Relaxed structures from a DFT study of cyclo[CH(O)CHCHCHCHCH] adsorbed on Ru(10-11)

They can include metastable forms and reference structures, such as a clean host or a free molecule. Learned potentials proposed many of the starting structures, and made any amorphous part.

A slab (C6H6ORu56), relaxed in rev-vdW-DF2 with the first 28 atoms held:
69
Lattice="9.7555 0 0 -4.8777 9.4871 0 0 0 22.5" pbc="T T F"
Ru 3.493 0 6
Ru 8.371 1.355 6
Ru 3.493 2.711 6
Ru -1.385 4.066 6
Ru 3.493 5.421 6
Ru -1.385 6.777 6
Ru 3.493 8.132 6
Ru 0.866 0 6.343
Ru 5.743 1.355 6.343
Ru 0.866 2.711 6.343
Ru 5.744 4.066 6.343
Ru 0.866 5.421 6.343
Ru 5.744 6.777 6.343
Ru 0.866 8.132 6.343
Ru 7.241 0 8.058
Ru 2.363 1.355 8.058
Ru 7.241 2.711 8.058
Ru 2.363 4.066 8.058
Ru -2.515 5.421 8.058
Ru 2.363 6.777 8.058
Ru -2.515 8.132 8.058
Ru 4.614 0 8.401
Ru -0.264 1.355 8.401
Ru 4.614 2.711 8.401
Ru -0.264 4.066 8.401
Ru 4.614 5.421 8.401
Ru -0.264 6.777 8.401
Ru 4.614 8.132 8.401
Ru 1.225 0.014 10.139
Ru 1.233 2.715 10.123
Ru 1.222 5.424 10.145
Ru 6.097 6.782 10.147
Ru 6.123 1.362 10.197
Ru 6.119 4.072 10.171
Ru 1.221 8.143 10.152
Ru 8.355 0.002 10.484
Ru 3.49 1.355 10.472
Ru -1.396 2.729 10.463
Ru 3.489 4.063 10.479
Ru -1.405 5.43 10.482
Ru 3.473 6.794 10.488
Ru -1.396 8.143 10.492
Ru 0.132 1.363 12.129
Ru 0.152 4.079 12.128
Ru 5.002 5.449 12.134
Ru 0.126 6.749 12.133
Ru 5.021 8.152 12.144
Ru 5.011 2.754 12.181
Ru 0.134 9.457 12.195
Ru 2.312 2.736 12.434
Ru 2.341 5.431 12.416
Ru -2.54 6.763 12.417
Ru 2.387 8.074 12.418
Ru -2.561 9.475 12.447
Ru 7.265 4.13 12.488
Ru 7.321 1.293 12.583
C 3.95 0.663 14.106
C 3.896 2.134 14.066
O 7.517 2.811 14.07
C 5.086 2.927 14.311
C 5.218 0.019 14.355
H 2.927 2.595 14.42
H 3.047 0.139 14.51
C 6.441 0.812 14.512
H 4.91 3.949 14.665
C 6.359 2.297 14.817
H 0.321 8.494 14.77
H 7.238 0.309 15.075
H 6.53 2.547 15.885

A slab (C6H6ORu56), relaxed in rev-vdW-DF2 with the first 28 atoms held:
69
Lattice="9.7555 0 0 -4.8777 9.4871 0 0 0 22.5" pbc="T T F"
Ru 3.493 0 6
Ru 8.371 1.355 6
Ru 3.493 2.711 6
Ru -1.385 4.066 6
Ru 3.493 5.421 6
Ru -1.385 6.777 6
Ru 3.493 8.132 6
Ru 0.866 0 6.343
Ru 5.743 1.355 6.343
Ru 0.866 2.711 6.343
Ru 5.744 4.066 6.343
Ru 0.866 5.421 6.343
Ru 5.744 6.777 6.343
Ru 0.866 8.132 6.343
Ru 7.241 0 8.058
Ru 2.363 1.355 8.058
Ru 7.241 2.711 8.058
Ru 2.363 4.066 8.058
Ru -2.515 5.421 8.058
Ru 2.363 6.777 8.058
Ru -2.515 8.132 8.058
Ru 4.614 0 8.401
Ru -0.264 1.355 8.401
Ru 4.614 2.711 8.401
Ru -0.264 4.066 8.401
Ru 4.614 5.421 8.401
Ru -0.264 6.777 8.401
Ru 4.614 8.132 8.401
Ru 6.1 1.365 10.144
Ru 6.094 4.076 10.143
Ru 1.243 5.414 10.145
Ru 6.108 6.795 10.149
Ru 1.211 2.721 10.161
Ru 1.222 8.15 10.175
Ru -3.662 9.483 10.157
Ru 8.346 0.003 10.503
Ru 3.459 1.367 10.48
Ru 8.341 2.709 10.487
Ru 3.474 4.069 10.477
Ru -1.395 5.423 10.473
Ru 3.459 6.787 10.486
Ru -1.404 8.137 10.46
Ru 4.964 0.033 12.107
Ru 4.992 2.745 12.133
Ru 5.012 5.434 12.136
Ru 0.099 6.761 12.123
Ru 0.174 1.335 12.155
Ru 0.124 4.044 12.156
Ru 5.038 8.131 12.159
Ru 7.234 1.405 12.414
Ru 2.346 2.714 12.422
Ru 7.202 4.061 12.409
Ru 2.408 5.437 12.497
Ru -2.541 6.751 12.461
Ru 2.373 0.009 12.56
Ru 2.342 8.214 12.553
O -0.764 9.368 13.947
C -0.634 6.929 14.127
C 0.237 5.771 14.191
H -0.247 4.786 14.353
H -1.706 6.714 14.415
C 1.656 5.87 14.489
C 2.209 7.208 14.631
C 1.38 8.373 14.556
C -0.144 8.265 14.655
H 1.773 9.278 15.033
H 2.119 5.053 15.056
H 3.209 7.294 15.062
H -0.452 8.398 15.715

A slab (C6H6ORu56), relaxed in rev-vdW-DF2 with the first 28 atoms held:
69
Lattice="9.7555 0 0 -4.8777 9.4871 0 0 0 22.5" pbc="T T F"
Ru 3.493 0 6
Ru 8.371 1.355 6
Ru 3.493 2.711 6
Ru -1.385 4.066 6
Ru 3.493 5.421 6
Ru -1.385 6.777 6
Ru 3.493 8.132 6
Ru 0.866 0 6.343
Ru 5.743 1.355 6.343
Ru 0.866 2.711 6.343
Ru 5.744 4.066 6.343
Ru 0.866 5.421 6.343
Ru 5.744 6.777 6.343
Ru 0.866 8.132 6.343
Ru 7.241 0 8.058
Ru 2.363 1.355 8.058
Ru 7.241 2.711 8.058
Ru 2.363 4.066 8.058
Ru -2.515 5.421 8.058
Ru 2.363 6.777 8.058
Ru -2.515 8.132 8.058
Ru 4.614 0 8.401
Ru -0.264 1.355 8.401
Ru 4.614 2.711 8.401
Ru -0.264 4.066 8.401
Ru 4.614 5.421 8.401
Ru -0.264 6.777 8.401
Ru 4.614 8.132 8.401
Ru 6.089 1.359 10.1
Ru 6.088 4.07 10.141
Ru 1.212 5.43 10.142
Ru 1.21 8.142 10.098
Ru 1.231 0.006 10.191
Ru 1.228 2.713 10.162
Ru 6.104 6.786 10.161
Ru 8.364 0.007 10.509
Ru 3.47 1.356 10.485
Ru 8.358 2.697 10.494
Ru 3.466 4.066 10.487
Ru -1.408 5.433 10.487
Ru 3.476 6.806 10.49
Ru -1.403 8.14 10.483
Ru 5.026 0.005 12.113
Ru 5.04 2.703 12.129
Ru 0.13 4.1 12.138
Ru 5.011 5.398 12.137
Ru 0.16 6.795 12.131
Ru 0.142 1.372 12.181
Ru 5.014 8.125 12.178
Ru 2.39 2.781 12.433
Ru 7.223 4.078 12.41
Ru 2.349 5.42 12.409
Ru -2.489 6.717 12.434
Ru 7.21 1.376 12.515
Ru 2.334 8.125 12.516
Ru -2.421 9.486 12.492
C 0.138 1.264 14.322
C 4.995 8.239 14.318
C 8.433 1.273 14.389
C 3.532 8.254 14.393
O -2.689 9.482 14.408
C 7.699 0.028 14.487
H 0.604 2.17 14.738
H 5.445 7.324 14.732
C 0.835 0.002 14.814
H 7.96 2.165 14.819
H 3.048 7.378 14.843
H 6.744 0.037 15.014
H 0.846 0 15.931

A slab (C6H6ORu56), relaxed in rev-vdW-DF2 with the first 28 atoms held:
69
Lattice="9.7555 0 0 -4.8777 9.4871 0 0 0 22.5" pbc="T T F"
Ru 3.493 0 6
Ru 8.371 1.355 6
Ru 3.493 2.711 6
Ru -1.385 4.066 6
Ru 3.493 5.421 6
Ru -1.385 6.777 6
Ru 3.493 8.132 6
Ru 0.866 0 6.343
Ru 5.743 1.355 6.343
Ru 0.866 2.711 6.343
Ru 5.744 4.066 6.343
Ru 0.866 5.421 6.343
Ru 5.744 6.777 6.343
Ru 0.866 8.132 6.343
Ru 7.241 0 8.058
Ru 2.363 1.355 8.058
Ru 7.241 2.711 8.058
Ru 2.363 4.066 8.058
Ru -2.515 5.421 8.058
Ru 2.363 6.777 8.058
Ru -2.515 8.132 8.058
Ru 4.614 0 8.401
Ru -0.264 1.355 8.401
Ru 4.614 2.711 8.401
Ru -0.264 4.066 8.401
Ru 4.614 5.421 8.401
Ru -0.264 6.777 8.401
Ru 4.614 8.132 8.401
Ru 1.227 0.013 10.144
Ru 6.089 1.358 10.145
Ru 1.214 2.721 10.146
Ru 6.106 4.066 10.146
Ru 6.093 6.783 10.15
Ru 1.23 5.432 10.154
Ru 1.232 8.135 10.154
Ru 3.465 1.354 10.487
Ru 8.345 2.722 10.487
Ru 3.481 4.093 10.5
Ru -1.418 5.423 10.476
Ru 3.516 6.781 10.509
Ru -1.42 8.14 10.479
Ru 3.481 9.475 10.501
Ru 5.029 0.002 12.133
Ru 0.119 1.39 12.133
Ru 5 2.69 12.13
Ru 0.152 4.074 12.134
Ru 0.116 6.78 12.117
Ru 4.983 5.4 12.2
Ru 4.981 8.17 12.195
Ru 2.377 0.063 12.435
Ru 7.217 1.363 12.415
Ru 2.341 2.715 12.416
Ru 7.256 4.02 12.433
Ru 2.33 5.386 12.501
Ru -2.447 6.78 12.464
Ru 2.33 8.184 12.504
O 2.701 6.791 14.015
C 4.758 5.529 14.331
C 4.77 8.046 14.328
C 6.204 5.548 14.403
C -3.541 8.013 14.409
C -2.816 6.779 14.562
H 4.29 4.612 14.707
H 6.714 4.613 14.698
C 3.999 6.79 14.682
H -3.024 8.944 14.702
H 4.309 8.966 14.704
H -1.837 6.773 15.045
H 3.744 6.793 15.765
